Relaxed point defects in Nb3AlC2 (P63/mmc)

Each is one defect in a periodic cell, named by the atoms that it adds and removes. Nearby atoms may have rearranged, and its site needn't be the most stable one. Unless it was free, the lattice is the bulk crystal's, which may come from another functional.

Cu in place of one Nb atom (Al18C36CuNb53), relaxed in r2SCAN:
108
Lattice="-4.6688 -8.0865 0 -9.3375 0 0 0 0 -19.2218" pbc="T T T"
Nb -4.669 -8.079 -19.197
Nb -9.338 -5.394 -19.195
Nb -6.219 -5.395 -19.197
Nb -3.119 -5.395 -19.197
Nb -7.779 -2.694 -19.195
Nb -1.559 -2.694 -19.195
C -12.44 -7.194 -17.893
C -9.338 -7.181 -17.878
C -6.235 -7.194 -17.893
C -10.902 -4.497 -17.878
C -7.773 -4.497 -17.878
C -4.669 -4.481 -17.893
C -9.338 -1.788 -17.878
C -6.232 -1.801 -17.878
C -3.106 -1.801 -17.878
Nb -10.927 -6.307 -16.682
Nb -7.748 -6.307 -16.682
Nb -9.338 -3.594 -16.667
Nb -6.193 -3.614 -16.682
Nb -3.145 -3.614 -16.682
Nb -7.782 -0.861 -16.682
Nb -4.669 -0.899 -16.666
Nb -1.555 -0.861 -16.682
Cu -4.669 -6.29 -16.523
Al -10.901 -8.082 -14.437
Al -7.774 -8.082 -14.437
Al -4.669 -8.012 -14.437
Al -9.338 -5.396 -14.43
Al -6.161 -5.428 -14.437
Al -3.177 -5.428 -14.437
Al -7.777 -2.693 -14.43
Al -4.669 -2.704 -14.437
Al -1.561 -2.693 -14.43
Nb -10.895 -6.292 -12.182
Nb -7.78 -6.292 -12.182
Nb -4.669 -6.29 -12.17
Nb -9.338 -3.594 -12.187
Nb -6.222 -3.594 -12.182
Nb -3.115 -3.594 -12.182
Nb -7.78 -0.896 -12.182
Nb -4.669 -0.899 -12.188
Nb -1.558 -0.896 -12.182
C -12.445 -7.191 -10.939
C -9.338 -7.187 -10.946
C -6.23 -7.191 -10.939
C -10.892 -4.492 -10.945
C -7.783 -4.492 -10.945
C -4.669 -4.487 -10.939
C -9.338 -1.799 -10.945
C -6.226 -1.798 -10.946
C -3.111 -1.798 -10.946
Nb -9.338 -5.391 -9.622
Nb -6.226 -5.39 -9.618
Nb -3.111 -5.39 -9.618
Nb -7.781 -2.695 -9.622
Nb -4.669 -2.694 -9.617
Nb -1.556 -2.695 -9.622
Nb -6.224 -0.001 -9.617
Nb -3.113 -0.001 -9.617
Nb 0 -0.001 -9.618
C -10.894 -6.29 -8.291
C -7.781 -6.29 -8.291
C -4.669 -6.29 -8.288
C -9.338 -3.594 -8.293
C -6.225 -3.594 -8.291
C -3.113 -3.594 -8.291
C -7.781 -0.898 -8.291
C -4.669 -0.899 -8.288
C -1.557 -0.898 -8.291
Nb -12.449 -7.189 -7.049
Nb -9.338 -7.187 -7.049
Nb -6.226 -7.189 -7.049
Nb -10.893 -4.492 -7.049
Nb -7.782 -4.492 -7.049
Nb -4.669 -4.491 -7.049
Nb -9.338 -1.798 -7.049
Nb -6.226 -1.798 -7.049
Nb -3.111 -1.798 -7.049
Al -10.897 -8.085 -4.802
Al -7.778 -8.085 -4.802
Al -12.448 -5.39 -4.796
Al -9.338 -5.387 -4.798
Al -6.227 -5.39 -4.796
Al -10.89 -2.698 -4.798
Al -7.785 -2.698 -4.798
Al -4.669 -2.699 -4.802
Al -9.338 -0.002 -4.796
Nb -12.455 -7.185 -2.552
Nb -6.22 -7.185 -2.552
Nb -4.669 -4.498 -2.552
Nb -9.338 -7.187 -2.548
Nb -10.902 -4.497 -2.536
Nb -7.773 -4.497 -2.536
Nb -9.338 -1.787 -2.536
Nb -6.226 -1.797 -2.548
Nb -3.112 -1.797 -2.548
C -10.891 -6.292 -1.321
C -7.784 -6.292 -1.321
C -4.669 -6.29 -1.319
C -9.338 -3.594 -1.307
C -6.224 -3.59 -1.321
C -3.113 -3.59 -1.321
C -7.778 -0.9 -1.321
C -4.669 -0.899 -1.348
C -1.56 -0.9 -1.321
Nb -4.669 -2.677 -0.024
Nb -6.209 -0.009 -0.024
Nb -3.129 -0.009 -0.024

Cu in place of one Al atom (Al17C36CuNb54), relaxed in r2SCAN:
108
Lattice="-4.6688 -8.0865 0 -9.3375 0 0 0 0 -19.2218" pbc="T T T"
Nb -9.338 -5.391 -19.217
Nb -6.225 -5.391 -19.214
Nb -3.112 -5.391 -19.214
Nb -7.781 -2.696 -19.214
Nb -4.669 -2.696 -19.204
Nb -1.557 -2.696 -19.214
Nb -6.225 0 -19.214
Nb -3.113 0 -19.214
C -12.446 -7.186 -17.895
C -9.338 -7.19 -17.891
C -6.229 -7.186 -17.895
C -10.896 -4.491 -17.891
C -7.779 -4.491 -17.891
C -4.669 -4.497 -17.878
C -9.338 -1.801 -17.895
C -6.229 -1.795 -17.878
C -3.109 -1.795 -17.878
Nb -10.893 -6.289 -16.663
Nb -7.782 -6.289 -16.663
Nb -4.669 -6.298 -16.673
Nb -9.338 -3.595 -16.663
Nb -7.788 -0.894 -16.673
Nb -1.549 -0.894 -16.673
Nb -6.229 -3.596 -16.648
Nb -3.109 -3.596 -16.648
Nb -4.669 -0.894 -16.648
Al -6.183 -5.464 -14.416
Al -3.154 -5.464 -14.416
Al -9.338 -5.391 -14.416
Al -4.669 -2.696 -14.416
Al -7.824 -2.623 -14.416
Al -1.514 -2.623 -14.416
Al -6.309 0 -14.416
Al -3.028 0 -14.416
Cu 0 0 -14.416
Nb -10.893 -6.289 -12.17
Nb -7.782 -6.289 -12.17
Nb -4.669 -6.298 -12.16
Nb -9.338 -3.595 -12.17
Nb -6.229 -3.596 -12.185
Nb -3.109 -3.596 -12.185
Nb -7.788 -0.894 -12.16
Nb -4.669 -0.894 -12.185
Nb -1.549 -0.894 -12.16
C -4.669 -4.497 -10.955
C -6.229 -1.795 -10.955
C -3.109 -1.795 -10.955
C -12.446 -7.186 -10.938
C -9.338 -7.19 -10.941
C -6.229 -7.186 -10.938
C -10.896 -4.491 -10.941
C -7.779 -4.491 -10.941
C -9.338 -1.801 -10.938
Nb -9.338 -5.391 -9.616
Nb -6.225 -5.391 -9.619
Nb -3.112 -5.391 -9.619
Nb -7.781 -2.696 -9.619
Nb -4.669 -2.696 -9.629
Nb -1.557 -2.696 -9.619
Nb -6.225 0 -9.619
Nb -3.113 0 -9.619
Nb 0 0 -9.612
C -10.893 -6.289 -8.288
C -7.782 -6.289 -8.288
C -4.669 -6.289 -8.287
C -9.338 -3.595 -8.288
C -6.222 -3.592 -8.29
C -3.115 -3.592 -8.29
C -7.781 -0.899 -8.287
C -4.669 -0.902 -8.29
C -1.557 -0.899 -8.287
Nb -9.338 -7.189 -7.051
Nb -10.894 -4.492 -7.051
Nb -7.781 -4.492 -7.051
Nb -4.669 -4.491 -7.052
Nb -6.224 -1.798 -7.052
Nb -3.113 -1.798 -7.052
Nb -12.45 -7.188 -7.048
Nb -6.225 -7.188 -7.048
Nb -9.338 -1.797 -7.048
Al -9.338 -5.391 -4.805
Al -6.225 -5.389 -4.805
Al -3.112 -5.389 -4.805
Al -7.779 -2.697 -4.805
Al -4.669 -2.696 -4.805
Al -1.558 -2.697 -4.805
Al -6.223 -0.001 -4.805
Al -3.115 -0.001 -4.805
Al 0 0 -4.805
Nb -12.45 -7.188 -2.563
Nb -9.338 -7.189 -2.56
Nb -6.225 -7.188 -2.563
Nb -10.894 -4.492 -2.56
Nb -7.781 -4.492 -2.56
Nb -4.669 -4.491 -2.559
Nb -9.338 -1.797 -2.563
Nb -6.224 -1.798 -2.559
Nb -3.113 -1.798 -2.559
C -10.893 -6.289 -1.323
C -7.782 -6.289 -1.323
C -4.669 -6.289 -1.324
C -9.338 -3.595 -1.323
C -6.222 -3.592 -1.32
C -3.115 -3.592 -1.32
C -7.781 -0.899 -1.324
C -4.669 -0.902 -1.32
C -1.557 -0.899 -1.324
Nb 0 0 0.001

Cu in place of one C atom (Al18C35CuNb54), relaxed in r2SCAN:
108
Lattice="-4.6688 -8.0865 0 -9.3375 0 0 0 0 -19.2218" pbc="T T T"
Nb -10.895 -8.086 -19.216
Nb -7.78 -8.086 -19.216
Nb -9.338 -5.389 -19.217
Nb -10.892 -2.696 -19.217
Nb -7.783 -2.696 -19.217
Nb -4.669 -2.697 -19.216
C -12.451 -7.188 -17.895
C -9.338 -7.188 -17.892
C -6.224 -7.188 -17.895
C -10.895 -4.493 -17.895
C -7.78 -4.493 -17.895
C -4.669 -4.493 -17.895
C -9.338 -1.795 -17.895
C -6.225 -1.797 -17.892
C -3.112 -1.797 -17.892
Nb -10.894 -6.289 -16.655
Nb -7.781 -6.289 -16.655
Nb -4.669 -6.29 -16.659
Nb -9.338 -3.594 -16.659
Nb -6.225 -3.595 -16.655
Nb -3.112 -3.595 -16.655
Nb -7.782 -0.898 -16.655
Nb -4.669 -0.899 -16.653
Nb -1.556 -0.898 -16.655
Al -4.669 -8.079 -14.419
Al -9.338 -5.385 -14.426
Al -6.218 -5.395 -14.419
Al -3.119 -5.395 -14.419
Al -10.889 -2.698 -14.426
Al -7.786 -2.698 -14.426
Al -4.669 -2.692 -14.42
Al -6.222 -0.002 -14.42
Al -3.116 -0.002 -14.42
Nb -10.89 -6.295 -12.195
Nb -7.785 -6.295 -12.195
Nb -4.669 -6.29 -12.164
Nb -9.338 -3.594 -12.177
Nb -6.222 -3.588 -12.195
Nb -3.115 -3.588 -12.195
Nb -7.774 -0.899 -12.195
Nb -4.669 -0.899 -12.179
Nb -1.563 -0.899 -12.195
C -12.439 -7.194 -10.96
C -6.236 -7.194 -10.96
C -10.884 -4.487 -10.973
C -7.791 -4.487 -10.973
C -4.669 -4.48 -10.96
C -9.338 -1.808 -10.973
C -9.338 -7.19 -10.949
C -6.223 -1.796 -10.949
C -3.114 -1.796 -10.949
Nb -12.367 -5.343 -9.708
Nb -6.308 -5.343 -9.708
Nb -9.338 -0.095 -9.708
Nb -10.901 -8.082 -9.614
Nb -7.774 -8.082 -9.614
Nb -9.338 -5.398 -9.608
Nb -7.775 -2.692 -9.608
Nb -4.669 -2.704 -9.614
Nb -1.562 -2.692 -9.608
C -10.888 -6.289 -8.287
C -7.787 -6.289 -8.287
C -9.338 -3.594 -8.281
C -6.228 -3.589 -8.287
C -3.109 -3.589 -8.287
C -7.779 -0.904 -8.287
C -4.669 -0.899 -8.294
C -1.559 -0.904 -8.287
Cu -4.669 -6.29 -8.197
Nb -10.898 -4.495 -7.061
Nb -7.777 -4.495 -7.061
Nb -9.338 -1.792 -7.061
Nb -12.299 -7.275 -6.95
Nb -6.376 -7.275 -6.95
Nb -9.338 -7.2 -7.049
Nb -4.669 -4.318 -6.95
Nb -6.215 -1.791 -7.049
Nb -3.123 -1.791 -7.049
Al -12.443 -5.387 -4.799
Al -9.338 -5.405 -4.809
Al -6.232 -5.387 -4.799
Al -7.769 -2.688 -4.809
Al -1.569 -2.688 -4.809
Al -4.669 -2.633 -4.769
Al -9.338 -0.008 -4.799
Al -6.171 -0.031 -4.769
Al -3.167 -0.031 -4.769
Nb -12.447 -7.19 -2.566
Nb -6.228 -7.19 -2.566
Nb -10.891 -4.491 -2.553
Nb -7.784 -4.491 -2.553
Nb -4.669 -4.49 -2.566
Nb -9.338 -1.8 -2.553
Nb -9.338 -7.186 -2.541
Nb -6.227 -1.798 -2.541
Nb -3.111 -1.798 -2.541
C -10.897 -6.288 -1.318
C -7.778 -6.288 -1.318
C -4.669 -6.29 -1.327
C -9.338 -3.594 -1.316
C -6.225 -3.598 -1.318
C -3.112 -3.598 -1.318
C -7.784 -0.897 -1.318
C -4.669 -0.899 -1.311
C -1.553 -0.897 -1.318
Nb -6.224 -5.391 -0.001
Nb -3.113 -5.391 -0.001
Nb 0 0.001 -0.001

Li in place of one Nb atom (Al18C36LiNb53), relaxed in r2SCAN:
108
Lattice="-4.6688 -8.0865 0 -9.3375 0 0 0 0 -19.2218" pbc="T T T"
Nb -4.665 -8.075 -19.189
Nb -9.335 -5.391 -19.198
Nb -6.214 -5.394 -19.189
Nb -3.118 -5.394 -19.189
Nb -7.777 -2.693 -19.198
Nb -1.555 -2.693 -19.198
C -12.422 -7.201 -17.902
C -9.335 -7.181 -17.878
C -6.247 -7.201 -17.902
C -10.898 -4.495 -17.875
C -7.772 -4.495 -17.875
C -4.666 -4.462 -17.902
C -9.335 -1.788 -17.875
C -6.227 -1.798 -17.878
C -3.105 -1.798 -17.878
Nb -10.915 -6.307 -16.685
Nb -7.753 -6.307 -16.685
Li -4.667 -6.288 -16.74
Nb -9.334 -3.592 -16.661
Nb -6.193 -3.604 -16.684
Nb -3.138 -3.604 -16.685
Nb -7.774 -0.866 -16.684
Nb -4.666 -0.897 -16.663
Nb -1.558 -0.865 -16.685
Al -10.916 -8.071 -14.435
Al -7.756 -8.072 -14.435
Al -4.666 -8.037 -14.43
Al -9.334 -5.404 -14.425
Al -6.181 -5.414 -14.43
Al -3.155 -5.416 -14.433
Al -7.768 -2.688 -14.425
Al -4.666 -2.723 -14.435
Al -1.566 -2.686 -14.425
Nb -10.891 -6.291 -12.172
Nb -7.78 -6.291 -12.171
Nb -4.667 -6.289 -12.176
Nb -9.336 -3.593 -12.182
Nb -6.222 -3.591 -12.171
Nb -3.112 -3.591 -12.172
Nb -7.777 -0.897 -12.171
Nb -4.667 -0.897 -12.185
Nb -1.557 -0.897 -12.171
C -12.446 -7.189 -10.936
C -9.336 -7.188 -10.941
C -6.226 -7.189 -10.935
C -10.89 -4.49 -10.94
C -7.782 -4.49 -10.94
C -4.667 -4.488 -10.936
C -9.336 -1.798 -10.94
C -6.223 -1.796 -10.941
C -3.112 -1.796 -10.941
Nb -12.448 -5.39 -9.614
Nb -9.336 -5.39 -9.616
Nb -6.224 -5.39 -9.614
Nb -10.892 -2.694 -9.616
Nb -7.779 -2.694 -9.616
Nb -4.667 -2.693 -9.613
Nb -9.336 0.001 -9.614
Nb -6.222 0 -9.613
Nb -3.112 0 -9.613
C -10.892 -6.289 -8.286
C -7.78 -6.289 -8.285
C -4.667 -6.288 -8.284
C -9.336 -3.593 -8.288
C -6.223 -3.593 -8.286
C -3.111 -3.593 -8.286
C -7.779 -0.897 -8.286
C -4.667 -0.897 -8.283
C -1.555 -0.897 -8.285
Nb -12.447 -7.187 -7.045
Nb -9.336 -7.186 -7.045
Nb -6.224 -7.187 -7.045
Nb -10.891 -4.491 -7.046
Nb -7.78 -4.491 -7.045
Nb -4.667 -4.491 -7.045
Nb -9.336 -1.797 -7.045
Nb -6.224 -1.796 -7.045
Nb -3.11 -1.796 -7.045
Al -10.895 -8.083 -4.798
Al -7.776 -8.083 -4.798
Al -12.447 -5.389 -4.793
Al -9.335 -5.384 -4.795
Al -6.224 -5.389 -4.793
Al -10.887 -2.697 -4.795
Al -7.784 -2.697 -4.795
Al -4.666 -2.698 -4.798
Al -9.335 0 -4.793
Nb -12.452 -7.184 -2.549
Nb -9.335 -7.185 -2.548
Nb -6.217 -7.184 -2.549
Nb -10.899 -4.496 -2.534
Nb -7.77 -4.496 -2.534
Nb -4.666 -4.496 -2.549
Nb -9.335 -1.786 -2.534
Nb -6.223 -1.796 -2.548
Nb -3.109 -1.796 -2.548
C -4.666 -0.897 -1.361
C -10.889 -6.29 -1.321
C -7.781 -6.29 -1.321
C -4.666 -6.288 -1.316
C -9.335 -3.592 -1.309
C -6.221 -3.589 -1.321
C -3.11 -3.589 -1.321
C -7.775 -0.898 -1.321
C -1.557 -0.898 -1.321
Nb -4.666 -2.674 -0.02
Nb -6.205 -0.009 -0.02
Nb -3.127 -0.008 -0.02

Li in place of one Al atom (Al17C36LiNb54), relaxed in r2SCAN:
108
Lattice="-4.6688 -8.0865 0 -9.3375 0 0 0 0 -19.2218" pbc="T T T"
Nb -9.338 -5.391 -19.215
Nb -4.669 -2.696 -19.21
C -12.447 -7.186 -17.901
C -9.338 -7.188 -17.893
C -6.228 -7.186 -17.901
C -10.893 -4.493 -17.893
C -7.782 -4.493 -17.893
C -4.669 -4.5 -17.889
C -9.338 -1.801 -17.901
C -6.232 -1.793 -17.889
C -3.106 -1.793 -17.889
Nb -10.898 -6.292 -16.661
Nb -7.777 -6.292 -16.661
Nb -4.669 -6.278 -16.689
Nb -9.338 -3.589 -16.661
Nb -6.227 -3.595 -16.66
Nb -3.111 -3.595 -16.66
Nb -7.772 -0.904 -16.689
Nb -4.669 -0.896 -16.66
Nb -1.566 -0.904 -16.689
Al -9.338 -5.391 -14.416
Al -6.186 -5.43 -14.416
Al -3.151 -5.43 -14.416
Al -4.669 -2.696 -14.416
Al -7.796 -2.642 -14.416
Al -1.541 -2.642 -14.416
Al -6.278 -0.014 -14.416
Al -3.059 -0.014 -14.416
Li 0 0 -14.416
Nb -10.898 -6.292 -12.171
Nb -7.777 -6.292 -12.171
Nb -9.338 -3.589 -12.171
Nb -6.227 -3.595 -12.173
Nb -3.111 -3.595 -12.173
Nb -4.669 -0.896 -12.173
Nb -4.669 -6.278 -12.144
Nb -7.772 -0.904 -12.144
Nb -1.566 -0.904 -12.144
C -12.447 -7.186 -10.932
C -9.338 -7.188 -10.939
C -6.228 -7.186 -10.932
C -10.893 -4.493 -10.939
C -7.782 -4.493 -10.939
C -4.669 -4.5 -10.943
C -9.338 -1.801 -10.932
C -6.232 -1.793 -10.943
C -3.106 -1.793 -10.943
Nb -10.893 -8.085 -9.61
Nb -7.782 -8.085 -9.61
Nb -12.448 -5.391 -9.61
Nb -9.338 -5.391 -9.618
Nb -6.227 -5.391 -9.61
Nb -10.893 -2.697 -9.61
Nb -7.782 -2.697 -9.61
Nb -4.669 -2.696 -9.623
Nb 0 0 -9.61
C -10.892 -6.289 -8.284
C -7.783 -6.289 -8.284
C -4.669 -6.289 -8.282
C -9.338 -3.596 -8.284
C -6.223 -3.593 -8.284
C -3.115 -3.593 -8.284
C -7.781 -0.899 -8.282
C -4.669 -0.901 -8.284
C -1.557 -0.899 -8.282
Nb -12.45 -7.188 -7.045
Nb -9.338 -7.188 -7.048
Nb -6.225 -7.188 -7.045
Nb -10.893 -4.493 -7.048
Nb -7.782 -4.493 -7.048
Nb -4.669 -4.492 -7.047
Nb -9.338 -1.797 -7.045
Nb -6.224 -1.797 -7.047
Nb -3.113 -1.797 -7.047
Al -9.338 -5.391 -4.805
Al -6.226 -5.388 -4.805
Al -3.112 -5.388 -4.805
Al -7.78 -2.698 -4.805
Al -4.669 -2.696 -4.805
Al -1.558 -2.698 -4.805
Al -6.222 0 -4.805
Al -3.115 0 -4.805
Al 0 0 -4.805
Nb -12.45 -7.188 -2.566
Nb -9.338 -7.188 -2.563
Nb -6.225 -7.188 -2.566
Nb -10.893 -4.493 -2.563
Nb -7.782 -4.493 -2.563
Nb -4.669 -4.492 -2.564
Nb -9.338 -1.797 -2.566
Nb -6.224 -1.797 -2.564
Nb -3.113 -1.797 -2.564
C -10.892 -6.289 -1.327
C -7.783 -6.289 -1.327
C -4.669 -6.289 -1.329
C -9.338 -3.596 -1.327
C -6.223 -3.593 -1.327
C -3.115 -3.593 -1.327
C -7.781 -0.899 -1.329
C -4.669 -0.901 -1.327
C -1.557 -0.899 -1.329
Nb -10.893 -8.085 -0.001
Nb -7.782 -8.085 -0.001
Nb -12.448 -5.391 -0.001
Nb -6.227 -5.391 -0.001
Nb -10.893 -2.697 -0.001
Nb -7.782 -2.697 -0.001
Nb 0 0 -0.001

Li in place of one C atom (Al18C35LiNb54), relaxed in r2SCAN:
108
Lattice="-4.6688 -8.0865 0 -9.3375 0 0 0 0 -19.2218" pbc="T T T"
C -12.45 -7.188 -17.897
C -9.338 -7.188 -17.894
C -6.225 -7.188 -17.897
C -10.895 -4.493 -17.898
C -7.78 -4.493 -17.898
C -4.669 -4.493 -17.897
C -9.338 -1.795 -17.898
C -6.225 -1.797 -17.894
C -3.112 -1.797 -17.894
Nb -10.894 -6.289 -16.656
Nb -7.781 -6.289 -16.656
Nb -4.669 -6.29 -16.661
Nb -9.338 -3.594 -16.661
Nb -6.225 -3.595 -16.656
Nb -3.112 -3.595 -16.656
Nb -7.782 -0.899 -16.656
Nb -4.669 -0.899 -16.656
Nb -1.555 -0.899 -16.656
Al -4.669 -8.079 -14.416
Al -9.338 -5.381 -14.419
Al -6.218 -5.395 -14.416
Al -3.119 -5.395 -14.416
Al -10.885 -2.701 -14.419
Al -7.79 -2.701 -14.419
Al -4.669 -2.694 -14.417
Al -6.224 -0.001 -14.417
Al -3.114 -0.001 -14.417
Nb -10.891 -6.295 -12.186
Nb -7.784 -6.295 -12.186
Nb -4.669 -6.29 -12.158
Nb -9.338 -3.594 -12.161
Nb -6.222 -3.589 -12.186
Nb -3.115 -3.589 -12.186
Nb -7.776 -0.898 -12.186
Nb -4.669 -0.899 -12.177
Nb -1.562 -0.898 -12.186
C -12.441 -7.193 -10.954
C -6.234 -7.193 -10.954
C -10.899 -4.496 -10.952
C -7.776 -4.496 -10.952
C -4.669 -4.482 -10.954
C -9.338 -1.791 -10.952
C -9.338 -7.189 -10.945
C -6.224 -1.796 -10.945
C -3.114 -1.796 -10.945
Nb -12.388 -5.355 -9.677
Nb -6.287 -5.355 -9.677
Nb -9.338 -0.072 -9.677
Nb -10.901 -8.082 -9.614
Nb -7.774 -8.082 -9.614
Nb -9.338 -5.399 -9.603
Nb -7.775 -2.692 -9.603
Nb -4.669 -2.704 -9.614
Nb -1.563 -2.692 -9.603
C -10.889 -6.293 -8.282
C -7.786 -6.293 -8.282
C -9.338 -3.594 -8.274
C -6.224 -3.588 -8.282
C -3.113 -3.588 -8.282
C -7.776 -0.901 -8.282
C -4.669 -0.899 -8.293
C -1.562 -0.901 -8.282
Li -4.669 -6.29 -8.189
Nb -9.338 -7.197 -7.052
Nb -10.904 -4.498 -7.06
Nb -7.772 -4.498 -7.06
Nb -9.338 -1.786 -7.06
Nb -6.217 -1.793 -7.052
Nb -3.12 -1.793 -7.052
Nb -12.335 -7.255 -6.978
Nb -6.34 -7.255 -6.978
Nb -4.669 -4.359 -6.978
Al -9.338 -5.4 -4.812
Al -6.225 -5.391 -4.806
Al -3.113 -5.391 -4.806
Al -7.774 -2.691 -4.812
Al -4.669 -2.659 -4.792
Al -1.564 -2.691 -4.812
Al -6.193 -0.018 -4.792
Al -3.144 -0.018 -4.792
Al 0 0 -4.806
Nb -12.448 -7.189 -2.569
Nb -9.338 -7.187 -2.553
Nb -6.227 -7.189 -2.569
Nb -10.892 -4.491 -2.558
Nb -7.783 -4.491 -2.558
Nb -4.669 -4.49 -2.569
Nb -9.338 -1.8 -2.558
Nb -6.226 -1.798 -2.553
Nb -3.112 -1.798 -2.553
C -10.895 -6.288 -1.323
C -7.78 -6.288 -1.323
C -4.669 -6.29 -1.33
C -9.338 -3.594 -1.32
C -6.225 -3.596 -1.323
C -3.112 -3.596 -1.323
C -7.783 -0.898 -1.323
C -4.669 -0.899 -1.319
C -1.554 -0.898 -1.323
Nb -9.338 -5.39 0.001
Nb -6.225 -5.391 -0.004
Nb -3.113 -5.391 -0.004
Nb -7.782 -2.696 0.001
Nb -4.669 -2.697 0.001
Nb -1.556 -2.696 0.001
Nb -6.226 0.001 0.001
Nb -3.111 0.001 0.001
Nb 0 0 -0.004

As in place of one Nb atom (Al18AsC36Nb53), relaxed in r2SCAN:
108
Lattice="-4.6688 -8.0865 0 -9.3375 0 0 0 0 -19.2218" pbc="T T T"
Nb -4.667 -8.074 -19.219
Nb -6.214 -5.396 -19.219
Nb -3.121 -5.396 -19.22
C -12.411 -7.209 -17.966
C -6.261 -7.209 -17.964
C -4.667 -4.449 -17.966
C -9.336 -7.183 -17.907
C -10.891 -4.491 -17.902
C -7.781 -4.491 -17.902
C -9.336 -1.797 -17.902
C -6.227 -1.798 -17.906
C -3.108 -1.798 -17.907
Nb -10.923 -6.313 -16.714
Nb -7.75 -6.313 -16.714
Nb -9.336 -3.593 -16.651
Nb -6.188 -3.607 -16.714
Nb -3.147 -3.608 -16.714
Nb -7.774 -0.86 -16.714
Nb -4.667 -0.898 -16.678
Nb -1.561 -0.86 -16.714
As -4.66 -6.284 -15.634
Al -10.911 -8.075 -14.427
Al -7.759 -8.074 -14.428
Al -9.334 -5.474 -14.436
Al -7.707 -2.653 -14.436
Al -4.667 -2.716 -14.427
Al -1.627 -2.651 -14.436
Al -12.125 -5.204 -14.338
Al -6.539 -5.207 -14.34
Al -9.335 -0.364 -14.34
Nb -4.665 -6.287 -12.279
Nb -9.335 -3.593 -12.211
Nb -4.666 -0.897 -12.175
Nb -10.876 -6.297 -12.149
Nb -7.793 -6.297 -12.149
Nb -6.222 -3.575 -12.149
Nb -3.11 -3.575 -12.149
Nb -7.764 -0.905 -12.149
Nb -1.568 -0.905 -12.149
C -12.46 -7.179 -10.949
C -9.334 -7.195 -10.912
C -6.209 -7.179 -10.949
C -10.883 -4.487 -10.931
C -7.786 -4.487 -10.931
C -4.666 -4.506 -10.949
C -9.335 -1.804 -10.932
C -6.214 -1.791 -10.912
C -3.117 -1.791 -10.912
Nb -10.89 -8.086 -9.599
Nb -7.779 -8.085 -9.599
Nb -4.666 -8.079 -9.623
Nb -9.335 -5.387 -9.603
Nb -6.217 -5.392 -9.623
Nb -3.115 -5.392 -9.623
Nb -10.889 -2.695 -9.603
Nb -7.781 -2.695 -9.603
Nb -4.666 -2.693 -9.599
C -10.893 -6.286 -8.286
C -7.776 -6.286 -8.286
C -4.666 -6.288 -8.299
C -9.335 -3.592 -8.283
C -6.223 -3.595 -8.286
C -3.109 -3.595 -8.286
C -7.781 -0.896 -8.286
C -4.666 -0.897 -8.283
C -1.551 -0.896 -8.286
Nb -12.45 -7.185 -7.051
Nb -6.22 -7.185 -7.051
Nb -4.666 -4.494 -7.051
Nb -9.335 -7.186 -7.043
Nb -10.892 -4.492 -7.047
Nb -7.777 -4.492 -7.047
Nb -9.335 -1.794 -7.047
Nb -6.223 -1.796 -7.043
Nb -3.109 -1.796 -7.043
Al -14.004 -8.085 -4.807
Al -10.901 -8.08 -4.815
Al -7.77 -8.08 -4.815
Al -12.448 -5.39 -4.807
Al -9.335 -5.378 -4.81
Al -6.223 -5.39 -4.807
Al -10.882 -2.7 -4.81
Al -7.789 -2.7 -4.81
Al -4.667 -2.705 -4.815
Nb -12.453 -7.184 -2.572
Nb -9.336 -7.182 -2.582
Nb -6.218 -7.184 -2.572
Nb -10.899 -4.496 -2.559
Nb -7.773 -4.496 -2.559
Nb -4.667 -4.497 -2.572
Nb -9.336 -1.788 -2.559
Nb -6.228 -1.799 -2.582
Nb -3.106 -1.799 -2.582
C -4.667 -0.898 -1.4
C -10.888 -6.291 -1.347
C -7.784 -6.291 -1.347
C -4.667 -6.289 -1.341
C -9.336 -3.593 -1.33
C -6.224 -3.588 -1.347
C -3.111 -3.588 -1.347
C -7.776 -0.9 -1.347
C -1.559 -0.9 -1.347
Nb -4.667 -2.666 -0.068
Nb -6.199 -0.013 -0.068
Nb -3.136 -0.013 -0.069
Nb -9.336 -5.392 -0.005
Nb -7.779 -2.694 -0.005
Nb -1.556 -2.694 -0.005
